Relaxed structures from a DFT study of Au on Al's site paired with one Al vacancy in AuAl (P21/m)

They can include metastable forms and reference structures, such as a clean host or a free molecule. Learned potentials proposed many of the starting structures, and made any amorphous part.

A periodic cell (Al46Au49), relaxed in r2SCAN:
95
Lattice="12.6613 0 0.0009 0.4934 0 -12.6877 6.084 10.2602 6.3443" pbc="T T T"
Al 7.237 0.982 -11.608
Al 0.973 0.833 -11.517
Al 3.912 2.564 -10.619
Au 5.476 0.798 -9.54
Au 11.845 0.966 -9.545
Au 7.802 2.564 -9.537
Au 14.221 2.564 -9.488
Au 11.845 4.162 -9.545
Au 5.476 4.33 -9.54
Al 9.512 0.971 -8.487
Al 9.512 4.157 -8.487
Al 3.108 0.832 -8.399
Al 3.108 4.297 -8.399
Al 6.119 2.564 -7.536
Al 12.453 2.564 -7.471
Al 6.126 5.997 -7.506
Al 12.431 5.983 -7.526
Au 8.542 2.564 -6.477
Au 8.552 5.965 -6.508
Au 14.853 5.991 -6.482
Au 8.504 9.334 -6.477
Au 2.195 2.564 -6.43
Au 14.868 9.471 -6.407
Au 4.6 0.865 -6.266
Au 4.6 4.263 -6.266
Au 10.938 0.842 -6.24
Au 10.938 4.286 -6.24
Au 10.956 7.704 -6.249
Au 17.263 7.693 -6.197
Al 7.014 0.836 -5.258
Al 7.014 4.292 -5.258
Al 13.342 0.844 -5.194
Al 13.342 4.284 -5.194
Al 7.028 7.633 -5.185
Al 13.366 7.704 -5.211
Al 3.726 2.564 -4.292
Al 10.053 2.564 -4.314
Al 10.003 5.952 -4.305
Al 16.302 5.981 -4.324
Al 9.966 9.319 -4.28
Al 16.401 9.471 -4.259
Au 7.687 2.564 -3.292
Au 5.266 0.783 -3.249
Au 11.605 0.859 -3.151
Au 5.266 4.345 -3.25
Au 11.604 4.269 -3.15
Au 5.268 7.643 -3.185
Au 11.616 7.664 -3.209
Au 13.986 9.445 -3.187
Au 14.011 2.564 -3.126
Au 7.678 5.917 -3.131
Au 13.988 5.945 -3.137
Au 7.638 9.332 -3.134
Al 15.553 7.718 -2.079
Al 2.974 0.867 -2.011
Al 9.224 0.974 -1.968
Al 9.223 4.154 -1.968
Al 2.974 4.262 -2.011
Al 9.244 7.625 -2.011
Al 5.854 9.405 -1.183
Al 12.21 9.391 -1.162
Au 5.915 2.565 -1.065
Al 12.21 2.564 -1.101
Al 5.881 5.886 -1.128
Al 12.208 6.03 -1.144
Au 14.636 9.423 -0.164
Au 1.969 2.564 -0.104
Au 8.291 5.918 -0.063
Au 14.588 6.054 -0.133
Au 8.276 9.398 -0.138
Au 10.77 0.799 0.143
Au 10.771 4.328 0.143
Au 10.686 7.695 0.147
Au 17.04 7.685 0.095
Au 8.563 2.564 0.159
Au 4.254 0.74 0.256
Au 4.254 4.388 0.257
Al 6.744 4.147 1.08
Al 6.788 7.684 1.132
Al 13.141 4.295 1.172
Al 13.112 7.755 1.159
Al 9.725 9.408 2.02
Al 16.087 9.436 2.04
Al 9.824 5.917 2.085
Al 16.05 6.07 2.064
Au 5.039 7.724 3.134
Au 7.409 5.943 3.157
Au 13.722 6.057 3.211
Au 11.352 7.745 3.159
Au 7.411 9.443 3.207
Au 13.762 9.472 3.214
Al 8.976 7.671 4.264
Al 15.328 7.764 4.333
Al 5.631 9.359 5.199
Al 11.965 9.502 5.216

A periodic cell (Al46Au49), relaxed in r2SCAN:
95
Lattice="12.6613 0 0.0009 0.4934 0 -12.6877 6.084 10.2602 6.3443" pbc="T T T"
Al 7.191 0.952 -11.601
Al 0.996 0.788 -11.51
Al 3.947 2.499 -10.615
Al 10.283 2.606 -10.615
Au 5.503 0.756 -9.536
Au 11.811 0.883 -9.531
Au 14.216 2.541 -9.49
Au 7.89 2.619 -9.541
Au 5.503 4.319 -9.547
Au 11.853 4.306 -9.528
Al 3.16 0.74 -8.492
Al 9.445 0.883 -8.394
Al 3.132 4.262 -8.403
Al 9.479 4.311 -8.365
Al 6.12 2.563 -7.565
Al 12.46 2.573 -7.485
Al 6.139 5.987 -7.472
Al 12.438 6.011 -7.454
Au 2.206 2.545 -6.476
Au 8.531 2.57 -6.482
Au 14.86 5.997 -6.465
Au 8.558 6.007 -6.426
Au 8.499 9.312 -6.407
Au 14.852 9.472 -6.441
Au 4.593 0.885 -6.278
Au 4.607 4.244 -6.257
Au 10.933 0.867 -6.236
Au 10.953 4.276 -6.208
Au 17.267 7.696 -6.204
Au 10.972 7.758 -6.206
Al 7.005 0.855 -5.243
Al 13.353 0.86 -5.219
Al 13.376 4.247 -5.198
Al 7.027 4.281 -5.223
Al 7.017 7.683 -5.152
Al 13.363 7.728 -5.195
Al 3.703 2.537 -4.298
Al 10.021 2.556 -4.317
Al 16.315 5.945 -4.319
Al 10.075 6.066 -4.281
Al 16.343 9.399 -4.278
Au 5.27 0.794 -3.247
Au 11.612 0.866 -3.187
Au 7.689 2.548 -3.227
Au 11.616 4.242 -3.192
Au 5.279 4.298 -3.249
Au 5.22 7.636 -3.176
Au 11.608 7.813 -3.224
Au 13.976 9.432 -3.183
Au 14.029 2.511 -3.107
Au 13.995 5.885 -3.142
Au 7.679 5.996 -3.138
Au 7.541 9.381 -3.13
Al 9.244 4.252 -2.061
Al 15.51 7.685 -2.075
Al 9.273 7.795 -2.136
Al 2.997 0.809 -1.955
Al 9.254 0.864 -2.048
Al 2.986 4.215 -1.998
Al 5.849 5.882 -1.161
Al 12.171 6.039 -1.219
Al 12.218 2.558 -1.107
Al 5.845 9.395 -1.137
Al 12.194 9.393 -1.143
Au 5.839 2.54 -1.029
Au 1.964 2.54 -0.076
Au 8.483 2.539 -0.087
Au 8.253 5.938 -0.123
Au 14.548 6.058 -0.15
Au 8.275 9.394 -0.127
Au 14.612 9.396 -0.121
Au 10.765 0.783 0.129
Au 10.731 4.342 0.111
Au 10.648 7.675 0.114
Au 17.017 7.656 0.087
Au 4.21 0.621 0.336
Au 4.214 4.402 0.272
Al 6.72 4.16 1.043
Al 6.768 7.675 1.113
Al 13.135 4.306 1.152
Al 13.06 7.714 1.151
Al 9.748 6.01 2.049
Al 9.749 9.397 2.019
Al 16.111 9.399 2.029
Al 16.022 6.054 2.068
Au 5.032 7.686 3.147
Au 7.4 5.999 3.171
Au 13.714 6.008 3.226
Au 11.342 7.709 3.187
Au 7.415 9.439 3.181
Au 13.746 9.412 3.185
Al 8.974 7.711 4.324
Al 15.319 7.731 4.326
Al 5.654 9.357 5.188
Al 11.935 9.517 5.196

A periodic cell (Al46Au49), relaxed in r2SCAN:
95
Lattice="12.6613 0 0.0009 0.4934 0 -12.6877 6.084 10.2602 6.3443" pbc="T T T"
Al 7.216 0.985 -11.654
Al 13.589 0.817 -11.53
Al 10.263 2.514 -10.674
Al 3.893 2.559 -10.639
Au 7.883 2.566 -9.555
Au 5.498 0.844 -9.54
Au 11.845 0.854 -9.496
Au 14.207 2.59 -9.489
Au 11.828 4.237 -9.547
Au 5.506 4.285 -9.547
Al 3.118 0.862 -8.383
Al 9.457 0.861 -8.382
Al 3.157 4.266 -8.366
Al 9.483 4.251 -8.391
Al 6.15 2.576 -7.516
Al 12.483 2.58 -7.454
Al 6.123 5.979 -7.496
Al 12.432 5.975 -7.467
Au 8.557 2.582 -6.465
Au 8.543 5.962 -6.46
Au 14.858 6.003 -6.478
Au 8.476 9.351 -6.485
Au 14.824 9.496 -6.478
Au 2.225 2.572 -6.42
Au 4.625 0.874 -6.254
Au 17.24 7.713 -6.252
Au 10.959 0.866 -6.233
Au 10.95 4.249 -6.194
Au 4.629 4.258 -6.223
Au 10.949 7.725 -6.23
Al 7.038 0.849 -5.238
Al 13.386 0.856 -5.188
Al 7.058 4.253 -5.155
Al 13.368 4.288 -5.187
Al 6.992 7.668 -5.222
Al 13.369 7.728 -5.22
Al 3.744 2.592 -4.269
Al 10.015 5.984 -4.295
Al 16.3 6.036 -4.331
Al 9.954 9.363 -4.269
Al 16.335 9.446 -4.335
Al 10.013 2.464 -4.225
Au 5.266 0.812 -3.242
Au 11.704 0.858 -3.195
Au 7.716 2.417 -3.189
Au 11.6 4.264 -3.184
Au 5.258 4.401 -3.25
Au 7.655 6.017 -3.15
Au 5.247 7.715 -3.196
Au 11.607 7.701 -3.203
Au 13.968 9.43 -3.205
Au 14.041 2.61 -3.119
Au 13.982 5.977 -3.131
Au 7.631 9.368 -3.124
Al 9.183 4.194 -2.091
Al 15.559 7.739 -2.059
Al 2.966 0.87 -2.028
Al 2.973 4.305 -1.997
Al 9.251 7.676 -2.006
Al 12.177 2.53 -1.157
Al 12.196 6.036 -1.151
Au 5.85 2.611 -1.074
Al 5.848 5.915 -1.147
Al 5.882 9.383 -1.107
Al 12.23 9.403 -1.148
Au 8.495 2.487 -0.18
Au 1.919 2.548 -0.109
Au 8.256 5.911 -0.107
Au 14.57 6.079 -0.122
Au 8.3 9.392 -0.103
Au 14.646 9.389 -0.112
Au 10.724 0.785 0.04
Au 10.715 4.311 0.069
Au 10.691 7.706 0.149
Au 17.035 7.685 0.136
Au 4.223 0.733 0.243
Au 4.209 4.412 0.271
Al 6.73 4.115 1.028
Al 13.113 4.308 1.121
Al 6.787 7.669 1.14
Al 13.112 7.742 1.213
Al 9.754 5.953 2.031
Al 9.775 9.384 2.047
Al 16.037 6.049 2.103
Al 16.07 9.516 2.128
Au 5.018 7.721 3.138
Au 7.387 5.95 3.161
Au 13.71 5.971 3.229
Au 11.339 7.658 3.172
Au 7.449 9.399 3.203
Au 13.741 9.526 3.201
Al 8.975 7.639 4.298
Al 15.259 7.804 4.296
Al 5.611 9.39 5.154
Al 11.944 9.502 5.174

A periodic cell (Al46Au49), relaxed in r2SCAN:
95
Lattice="12.6613 0 0.0009 0.4934 0 -12.6877 6.084 10.2602 6.3443" pbc="T T T"
Al 7.196 0.976 -11.662
Al 13.607 0.809 -11.537
Al 3.906 2.566 -10.636
Al 10.305 2.566 -10.61
Au 5.499 0.819 -9.551
Au 7.881 2.566 -9.575
Au 5.499 4.314 -9.551
Au 11.846 0.844 -9.502
Au 14.206 2.566 -9.489
Au 11.846 4.288 -9.502
Al 3.138 0.865 -8.388
Al 3.138 4.267 -8.387
Al 9.473 0.912 -8.341
Al 9.473 4.221 -8.341
Al 6.172 2.566 -7.537
Al 12.46 2.566 -7.46
Al 6.141 5.985 -7.476
Al 12.436 5.979 -7.455
Au 14.86 5.986 -6.469
Au 8.476 9.331 -6.5
Au 14.838 9.482 -6.466
Au 2.225 2.566 -6.439
Au 8.573 2.566 -6.397
Au 8.562 5.971 -6.433
Au 4.632 0.887 -6.251
Au 4.632 4.246 -6.251
Au 10.959 0.893 -6.185
Au 10.958 4.24 -6.185
Au 10.953 7.714 -6.23
Au 17.253 7.705 -6.224
Al 7.045 0.874 -5.216
Al 13.355 0.876 -5.178
Al 7.045 4.259 -5.217
Al 13.355 4.257 -5.178
Al 7.008 7.666 -5.188
Al 13.368 7.73 -5.21
Al 3.724 2.566 -4.275
Al 10.073 5.905 -4.275
Al 16.312 6.023 -4.328
Al 9.935 9.351 -4.28
Al 16.334 9.417 -4.292
Au 5.241 0.764 -3.256
Au 7.605 2.567 -3.269
Au 5.241 4.369 -3.256
Au 11.61 0.976 -3.193
Au 11.61 4.157 -3.192
Au 7.676 5.945 -3.151
Au 5.264 7.688 -3.182
Au 11.608 7.721 -3.207
Au 13.981 9.463 -3.176
Au 14.023 2.566 -3.121
Au 13.987 5.998 -3.15
Au 7.628 9.388 -3.117
Al 9.272 1.004 -2.138
Al 9.273 4.129 -2.138
Al 2.946 0.843 -2.023
Al 2.947 4.289 -2.023
Al 9.229 7.655 -2.037
Al 15.553 7.75 -2.048
Al 5.856 5.905 -1.158
Al 12.181 6.014 -1.207
Au 5.836 2.566 -1.061
Al 12.186 2.566 -1.114
Al 5.859 9.414 -1.112
Al 12.225 9.407 -1.132
Au 14.56 6.062 -0.156
Au 1.923 2.567 -0.096
Au 8.488 2.567 -0.078
Au 8.261 5.911 -0.123
Au 8.282 9.407 -0.125
Au 14.646 9.422 -0.088
Au 10.724 0.777 0.109
Au 10.725 4.355 0.109
Au 10.676 7.688 0.12
Au 17.037 7.679 0.115
Au 4.209 0.722 0.242
Au 4.209 4.411 0.242
Al 6.702 4.157 1.026
Al 6.791 7.663 1.133
Al 13.113 4.323 1.151
Al 13.092 7.726 1.157
Al 9.735 9.37 2.015
Al 9.756 5.976 2.051
Al 16.019 6.042 2.065
Al 16.157 9.488 2.069
Au 5.03 7.672 3.137
Au 7.404 5.929 3.167
Au 13.712 6.005 3.228
Au 11.348 7.705 3.163
Au 7.409 9.395 3.193
Au 13.76 9.448 3.193
Al 8.975 7.643 4.295
Al 15.313 7.738 4.308
Al 5.604 9.379 5.136
Al 11.94 9.488 5.186

A periodic cell (Al46Au49), relaxed in r2SCAN:
95
Lattice="12.6613 0 0.0009 0.4934 0 -12.6877 6.084 10.2602 6.3443" pbc="T T T"
Al 13.611 0.838 -11.565
Al 7.183 0.967 -11.644
Al 3.882 2.549 -10.645
Al 10.288 2.553 -10.613
Au 7.888 2.551 -9.556
Au 5.515 4.266 -9.563
Au 5.499 0.842 -9.525
Au 11.85 0.849 -9.524
Au 14.214 2.533 -9.479
Au 11.851 4.262 -9.527
Al 3.125 0.808 -8.352
Al 9.475 0.848 -8.389
Al 3.15 4.234 -8.376
Al 9.471 4.269 -8.407
Al 6.135 2.563 -7.525
Al 12.487 2.561 -7.453
Al 6.116 5.963 -7.515
Al 12.428 6.014 -7.518
Au 8.545 2.558 -6.475
Au 8.544 5.999 -6.515
Au 14.848 5.989 -6.48
Au 8.472 9.32 -6.467
Au 2.227 2.542 -6.404
Au 14.826 9.459 -6.439
Au 4.63 0.849 -6.244
Au 10.974 0.846 -6.226
Au 4.61 4.245 -6.233
Au 10.95 4.278 -6.239
Au 10.932 7.706 -6.248
Au 17.238 7.669 -6.232
Al 0.722 0.829 -5.17
Al 7.025 0.836 -5.22
Al 7.03 4.304 -5.24
Al 13.367 4.275 -5.195
Al 6.989 7.635 -5.215
Al 13.337 7.699 -5.216
Al 3.77 2.479 -4.263
Al 10.042 2.599 -4.324
Al 9.996 6.002 -4.318
Al 16.299 5.981 -4.321
Al 9.972 9.341 -4.265
Al 16.357 9.391 -4.304
Au 5.24 0.649 -3.306
Au 7.698 2.624 -3.252
Au 5.27 4.341 -3.251
Au 11.574 0.888 -3.187
Au 11.615 4.3 -3.192
Au 5.259 7.65 -3.186
Au 11.605 7.677 -3.178
Au 7.624 9.378 -3.166
Au 13.973 9.417 -3.195
Au 14.02 2.533 -3.123
Au 7.67 6 -3.137
Au 13.988 5.96 -3.13
Al 2.998 0.751 -2.087
Al 9.202 0.907 -2.058
Al 15.561 7.719 -2.06
Al 2.966 4.253 -2.037
Al 9.25 4.286 -2.02
Al 9.228 7.715 -1.975
Au 5.853 2.507 -1.104
Al 12.196 2.58 -1.139
Al 5.874 5.912 -1.134
Al 12.19 6.037 -1.134
Al 5.923 9.389 -1.128
Al 12.209 9.4 -1.149
Au 1.943 2.559 -0.142
Au 8.469 2.572 -0.08
Au 8.281 5.963 -0.056
Au 14.579 6.064 -0.138
Au 14.646 9.405 -0.131
Au 8.326 9.411 -0.025
Au 10.723 0.806 0.097
Au 10.737 4.339 0.141
Au 17.06 7.688 0.114
Au 4.238 4.379 0.223
Au 10.692 7.739 0.166
Au 4.196 0.73 0.252
Al 6.722 4.17 1.041
Al 13.143 4.29 1.15
Al 6.813 7.726 1.17
Al 13.088 7.74 1.169
Al 16.101 9.406 2.047
Al 16.044 5.999 2.059
Al 9.821 6.07 2.08
Au 5 7.666 3.138
Au 7.41 5.989 3.162
Au 13.721 5.951 3.212
Au 11.347 7.822 3.154
Au 7.332 9.441 3.211
Au 13.751 9.416 3.187
Al 9.008 7.791 4.194
Al 15.286 7.698 4.308
Al 5.601 9.354 5.182
Al 11.923 9.504 5.19

A periodic cell (Al46Au49), relaxed in r2SCAN:
95
Lattice="12.6613 0 0.0009 0.4934 0 -12.6877 6.084 10.2602 6.3443" pbc="T T T"
Al 7.195 0.992 -11.618
Al 0.994 0.846 -11.503
Al 10.302 2.565 -10.579
Au 11.817 0.797 -9.526
Au 5.515 0.926 -9.547
Au 7.895 2.565 -9.533
Au 14.121 2.565 -9.498
Au 5.515 4.204 -9.547
Au 11.817 4.333 -9.526
Al 3.17 0.971 -8.499
Al 3.17 4.16 -8.499
Al 9.442 0.831 -8.398
Al 9.442 4.299 -8.398
Al 6.124 2.565 -7.519
Al 12.446 2.565 -7.495
Al 6.109 5.986 -7.543
Al 12.443 6.011 -7.475
Au 2.202 2.565 -6.458
Au 8.53 2.565 -6.465
Au 8.532 5.986 -6.484
Au 14.861 5.977 -6.497
Au 8.507 9.354 -6.437
Au 14.832 9.479 -6.443
Au 4.591 0.851 -6.278
Au 4.591 4.28 -6.278
Au 10.937 0.856 -6.242
Au 10.937 4.274 -6.242
Au 10.953 7.732 -6.224
Au 17.251 7.679 -6.22
Al 7.002 0.844 -5.239
Al 13.355 0.849 -5.222
Al 7.002 4.286 -5.238
Al 13.355 4.282 -5.222
Al 7.012 7.661 -5.187
Al 13.368 7.691 -5.214
Al 3.719 2.565 -4.314
Al 10.054 2.565 -4.311
Al 9.997 5.978 -4.322
Al 16.305 5.969 -4.32
Al 16.332 9.359 -4.305
Al 10.017 9.412 -4.224
Au 5.263 0.802 -3.247
Au 11.611 0.834 -3.185
Au 7.694 2.565 -3.243
Au 14.005 2.565 -3.159
Au 5.263 4.328 -3.247
Au 11.611 4.297 -3.185
Au 11.614 7.647 -3.201
Au 5.268 7.654 -3.185
Au 13.975 9.36 -3.182
Au 14.004 5.912 -3.123
Au 7.66 5.958 -3.146
Au 7.647 9.398 -3.119
Al 2.978 0.92 -1.975
Al 9.25 0.896 -2.04
Al 2.978 4.211 -1.975
Al 9.25 4.234 -2.04
Al 9.233 7.662 -2.035
Al 15.564 7.668 -2.041
Al 12.193 9.404 -1.199
Au 5.849 2.565 -1.053
Al 12.243 2.565 -1.133
Al 5.841 5.873 -1.146
Al 12.219 6.02 -1.122
Al 5.865 9.38 -1.132
Au 8.284 9.414 -0.153
Au 8.492 2.565 -0.06
Au 8.254 5.911 -0.1
Au 14.591 6.037 -0.093
Au 14.616 9.404 -0.14
Au 1.969 2.565 -0.021
Au 10.762 0.817 0.132
Au 10.762 4.313 0.132
Au 10.673 7.712 0.124
Au 17.038 7.659 0.12
Au 4.227 0.763 0.292
Au 4.227 4.367 0.292
Al 6.702 4.138 1.07
Al 6.791 7.699 1.129
Al 13.162 4.284 1.186
Al 13.096 7.73 1.157
Al 9.755 6.031 2.038
Al 9.727 9.422 2.023
Al 16.081 9.412 2.022
Al 16.1 5.979 2.12
Au 5.037 7.743 3.142
Au 7.397 6.03 3.162
Au 13.731 5.993 3.225
Au 11.352 7.736 3.159
Au 13.744 9.433 3.198
Au 7.427 9.479 3.221
Al 8.986 7.723 4.303
Al 15.317 7.729 4.308
Al 5.641 9.371 5.221
Al 11.925 9.518 5.198

A periodic cell (Al46Au49), relaxed in r2SCAN:
95
Lattice="12.6613 0 0.0009 0.4934 0 -12.6877 6.084 10.2602 6.3443" pbc="T T T"
Al 13.619 0.849 -11.57
Al 7.303 0.85 -11.536
Al 3.891 2.457 -10.602
Al 10.281 2.593 -10.623
Au 5.608 0.876 -9.56
Au 5.505 4.243 -9.562
Au 11.834 0.857 -9.545
Au 14.224 2.453 -9.521
Au 7.934 2.614 -9.473
Au 11.846 4.327 -9.536
Al 9.477 0.86 -8.393
Al 3.109 4.198 -8.45
Al 9.496 4.31 -8.36
Al 12.412 2.548 -7.527
Al 6.093 2.552 -7.508
Al 6.132 6 -7.496
Al 12.447 5.997 -7.5
Au 2.135 2.536 -6.619
Au 14.861 5.935 -6.488
Au 8.533 5.988 -6.458
Au 8.563 9.407 -6.484
Au 4.601 0.808 -6.424
Au 8.498 2.542 -6.433
Au 14.889 9.372 -6.43
Au 4.62 4.298 -6.305
Au 10.92 0.846 -6.208
Au 10.941 4.276 -6.201
Au 10.937 7.685 -6.195
Au 17.293 7.67 -6.178
Al 6.929 0.85 -5.177
Al 13.371 0.909 -5.2
Al 13.384 4.197 -5.201
Al 6.984 4.279 -5.202
Al 13.38 7.637 -5.192
Al 7.069 7.73 -5.155
Au 3.624 2.439 -4.282
Al 10.009 2.557 -4.278
Al 16.332 5.863 -4.324
Al 9.976 6.035 -4.289
Al 16.369 9.37 -4.274
Al 9.982 9.53 -4.239
Au 11.539 0.783 -3.191
Au 11.542 4.341 -3.205
Au 5.257 7.621 -3.199
Au 11.603 7.722 -3.219
Au 7.66 2.586 -3.142
Au 13.754 2.565 -3.085
Au 5.363 4.34 -3.086
Au 13.981 5.922 -3.135
Au 7.678 6.037 -3.127
Au 14.018 9.364 -3.15
Au 7.656 9.539 -3.141
Au 5.407 0.737 -3.011
Al 2.915 0.951 -2.114
Al 2.941 4.138 -2.147
Al 9.222 7.825 -2.06
Al 9.194 0.824 -2.031
Al 9.231 4.298 -2.015
Al 15.568 7.642 -2.036
Al 5.88 9.429 -1.17
Al 12.2 9.399 -1.204
Al 5.938 2.577 -1.111
Al 12.157 2.579 -1.089
Al 5.882 6.017 -1.105
Al 12.187 6.008 -1.14
Au 8.267 9.461 -0.159
Au 1.967 2.585 -0.142
Au 8.319 2.57 -0.083
Au 14.626 5.941 -0.15
Au 8.29 6.029 -0.117
Au 14.585 9.44 -0.12
Au 10.696 0.831 0.122
Au 4.379 0.857 0.075
Au 4.367 4.252 0.096
Au 10.681 7.745 0.118
Au 17.018 7.725 0.124
Au 10.693 4.304 0.152
Al 6.789 4.294 1.144
Al 6.8 7.744 1.145
Al 13.113 7.677 1.099
Al 13.131 4.266 1.183
Al 9.75 6.04 2.043
Al 16.09 5.961 2.022
Al 16.065 9.366 2.038
Al 9.756 9.6 1.982
Au 5.032 7.682 3.136
Au 11.32 7.777 3.11
Au 7.402 6.003 3.204
Au 13.724 6.013 3.184
Au 13.771 9.299 3.199
Au 7.401 9.442 3.186
Al 15.372 7.649 4.332
Al 9.003 7.738 4.289
Al 5.641 9.376 5.212
Al 11.999 9.331 5.269

A periodic cell (Al46Au49), relaxed in r2SCAN:
95
Lattice="12.6613 0 0.0009 0.4934 0 -12.6877 6.084 10.2602 6.3443" pbc="T T T"
Al 0.954 0.801 -11.56
Al 7.189 0.967 -11.639
Al 3.907 2.565 -10.651
Al 10.32 2.566 -10.597
Au 5.503 0.845 -9.531
Au 11.849 0.813 -9.525
Au 7.894 2.565 -9.543
Au 14.198 2.565 -9.532
Au 5.502 4.286 -9.531
Au 11.849 4.318 -9.525
Al 9.481 0.86 -8.388
Al 9.48 4.271 -8.388
Al 3.138 0.91 -8.349
Al 3.137 4.22 -8.349
Al 6.13 2.565 -7.514
Al 12.521 2.565 -7.486
Al 6.118 5.969 -7.499
Al 12.464 5.993 -7.438
Au 8.56 2.566 -6.478
Au 8.546 5.976 -6.484
Au 8.482 9.327 -6.495
Au 14.826 9.47 -6.465
Au 2.25 2.565 -6.367
Au 14.876 5.967 -6.421
Au 10.952 7.742 -6.255
Au 4.625 0.891 -6.223
Au 10.977 0.886 -6.222
Au 4.625 4.237 -6.222
Au 10.977 4.245 -6.222
Au 17.254 7.666 -6.199
Al 7.022 0.868 -5.225
Al 13.392 0.898 -5.164
Al 13.392 4.233 -5.164
Al 7.021 4.264 -5.225
Al 7.01 7.668 -5.189
Al 13.364 7.713 -5.217
Al 10.045 2.566 -4.294
Al 16.378 5.899 -4.279
Al 10.015 6.017 -4.333
Al 9.955 9.361 -4.261
Al 16.325 9.396 -4.314
Au 5.278 0.933 -3.268
Au 5.277 4.197 -3.267
Au 11.581 0.813 -3.189
Au 7.694 2.566 -3.239
Au 11.581 4.318 -3.188
Au 7.668 6.022 -3.16
Au 5.264 7.702 -3.181
Au 11.62 7.695 -3.207
Au 13.97 9.429 -3.193
Au 13.92 2.565 -3.102
Au 14.012 5.92 -3.133
Au 7.646 9.42 -3.104
Al 9.215 0.866 -2.057
Al 3.011 0.98 -2.092
Al 3.01 4.15 -2.092
Al 9.216 4.266 -2.056
Al 15.549 7.706 -2.081
Al 9.241 7.698 -2.005
Al 5.834 5.86 -1.22
Al 12.196 6.045 -1.157
Al 12.204 9.421 -1.155
Al 12.176 2.566 -1.136
Al 5.887 9.398 -1.095
Au 5.86 2.565 -1.027
Au 14.567 6.064 -0.152
Au 1.927 2.565 -0.102
Au 8.487 2.567 -0.056
Au 8.248 5.921 -0.12
Au 8.299 9.424 -0.078
Au 14.631 9.415 -0.14
Au 10.728 0.79 0.104
Au 10.729 4.343 0.104
Au 17.036 7.649 0.09
Au 10.677 7.725 0.145
Au 4.2 0.712 0.24
Au 4.199 4.418 0.239
Al 6.696 4.165 1.049
Al 13.123 4.33 1.129
Al 6.786 7.679 1.127
Al 13.095 7.723 1.156
Al 9.748 5.995 2.03
Al 16.099 9.375 2.012
Al 16.039 6.029 2.084
Al 9.8 9.492 2.064
Au 5.042 7.697 3.136
Au 7.392 5.963 3.151
Au 13.73 5.971 3.24
Au 11.349 7.689 3.164
Au 13.752 9.369 3.184
Au 7.435 9.472 3.211
Al 8.972 7.685 4.263
Al 15.326 7.692 4.338
Al 11.918 9.531 5.124
Al 5.618 9.347 5.186

A periodic cell (Al46Au49), relaxed in r2SCAN:
95
Lattice="12.6613 0 0.0009 0.4934 0 -12.6877 6.084 10.2602 6.3443" pbc="T T T"
Al 0.979 0.823 -11.56
Al 7.16 0.977 -11.632
Al 3.894 2.519 -10.671
Al 10.293 2.556 -10.61
Au 7.886 2.583 -9.553
Au 5.494 4.259 -9.562
Au 5.508 0.846 -9.487
Au 11.848 0.838 -9.529
Au 14.202 2.57 -9.513
Au 11.846 4.283 -9.526
Al 3.114 0.865 -8.383
Al 9.457 0.86 -8.386
Al 3.149 4.252 -8.382
Al 9.485 4.27 -8.385
Al 6.157 2.601 -7.502
Al 12.489 2.572 -7.477
Al 6.111 5.96 -7.499
Al 12.441 6.003 -7.469
Au 8.564 2.586 -6.462
Au 8.543 5.998 -6.496
Au 14.861 5.982 -6.45
Au 8.464 9.322 -6.481
Au 2.227 2.581 -6.428
Au 14.82 9.488 -6.447
Au 4.633 0.879 -6.275
Au 10.945 7.766 -6.291
Au 10.963 0.865 -6.237
Au 4.608 4.245 -6.207
Au 10.962 4.27 -6.218
Au 17.248 7.687 -6.2
Al 7.07 0.856 -5.245
Al 13.375 0.857 -5.205
Al 7.028 4.297 -5.219
Al 13.376 4.269 -5.156
Al 7 7.65 -5.187
Al 13.343 7.724 -5.242
Al 10.065 2.592 -4.297
Al 10.001 6.026 -4.339
Al 16.321 5.97 -4.285
Al 9.963 9.389 -4.282
Al 16.332 9.406 -4.299
Al 3.676 2.457 -4.197
Au 5.369 0.802 -3.32
Au 11.598 0.857 -3.187
Au 7.719 2.607 -3.23
Au 5.257 4.288 -3.234
Au 11.602 4.337 -3.183
Au 5.255 7.686 -3.178
Au 11.6 7.709 -3.214
Au 13.965 9.409 -3.191
Au 13.997 2.471 -3.129
Au 7.65 5.984 -3.141
Au 13.988 5.973 -3.132
Au 7.632 9.383 -3.144
Al 9.234 0.883 -2.061
Al 15.559 7.718 -2.053
Al 2.918 4.181 -2.042
Al 9.248 4.282 -2.029
Al 9.244 7.677 -2.021
Al 12.213 2.553 -1.156
Al 5.851 5.898 -1.156
Au 5.83 2.455 -1.078
Al 12.19 6.045 -1.146
Al 5.889 9.389 -1.124
Al 12.228 9.381 -1.131
Au 1.927 2.564 -0.132
Au 8.472 2.559 -0.083
Au 8.269 5.941 -0.088
Au 14.576 6.048 -0.146
Au 8.304 9.386 -0.114
Au 14.648 9.393 -0.115
Au 10.734 0.8 0.113
Au 10.745 4.322 0.128
Au 17.046 7.667 0.117
Au 4.157 0.707 0.207
Au 4.223 4.368 0.212
Au 10.678 7.72 0.165
Al 6.703 4.151 1.016
Al 13.139 4.308 1.149
Al 6.798 7.691 1.171
Al 13.098 7.715 1.168
Al 16.132 9.38 2.044
Al 9.77 6.009 2.069
Al 16.033 6 2.057
Al 9.701 9.513 2.108
Au 5.027 7.645 3.148
Au 7.394 5.947 3.159
Au 13.71 5.989 3.232
Au 11.33 7.754 3.17
Au 13.784 9.372 3.197
Au 7.395 9.526 3.204
Al 15.325 7.688 4.337
Al 8.919 7.762 4.25
Al 5.625 9.366 5.175
Al 11.923 9.591 5.152
